Relaxed crystal structures

La2Pd5Ga3 (Ibam), relaxed in r2SCAN:
{"group": "Ibam", "cell": {"a": 10.825, "b": 12.024, "c": 5.957}, "sites": [["La", "8j", 0.2279, 0.134, 0], ["Pd", "4a", 0, 0, 0.25], ["Pd", "8g", 0, 0.2846, 0.25], ["Pd", "8j", 0.1738, 0.403, 0], ["Ga", "4b", 0.5, 0, 0.25], ["Ga", "8j", 0.0993, 0.8575, 0]]}

La2Pd5Ga3 (P-4m2), relaxed in r2SCAN:
{"group": "P-4m2", "cell": {"a": 4.13, "c": 11.413}, "sites": [["Ga", "1a", 0, 0, 0], ["Pd", "1b", 0.5, 0.5, 0], ["Pd", "1c", 0.5, 0.5, 0.5], ["Pd", "1d", 0, 0, 0.5], ["Pd", "2g", 0, 0.5, 0.1528], ["Ga", "2g", 0, 0.5, 0.3735], ["La", "2g", 0, 0.5, 0.7639]]}

Th3CoPd2 (P21/m), relaxed in r2SCAN:
{"group": "P2_1/m", "cell": {"a": 5.977, "b": 4.178, "c": 11.314, "beta": 95.6}, "sites": [["Th", "2e", 0.1134, 0.25, 0.2701], ["Th", "2e", 0.2411, 0.25, 0.9631], ["Th", "2e", 0.3702, 0.25, 0.6226], ["Co", "2e", 0.7675, 0.25, 0.8723], ["Pd", "2e", 0.5802, 0.25, 0.1934], ["Pd", "2e", 0.8439, 0.25, 0.5366]]}

Pd5SnAs (P4/mmm), relaxed in r2SCAN:
{"group": "P4/mmm", "cell": {"a": 4.024, "c": 7.03}, "sites": [["Pd", "1a", 0, 0, 0], ["Pd", "4i", 0, 0.5, 0.2876], ["Sn", "1c", 0.5, 0.5, 0], ["As", "1b", 0, 0, 0.5]]}

Th3CoPd2 (Cmcm), no spin, relaxed in r2SCAN:
{"group": "Cmcm", "cell": {"a": 3.83, "b": 33.419, "c": 4.385}, "sites": [["Th", "4c", 0, 0.0407, 0.25], ["Th", "4c", 0, 0.3866, 0.25], ["Th", "4c", 0, 0.7093, 0.25], ["Pd", "4c", 0, 0.1349, 0.25], ["Co", "4c", 0, 0.4685, 0.25], ["Pd", "4c", 0, 0.8038, 0.25]]}
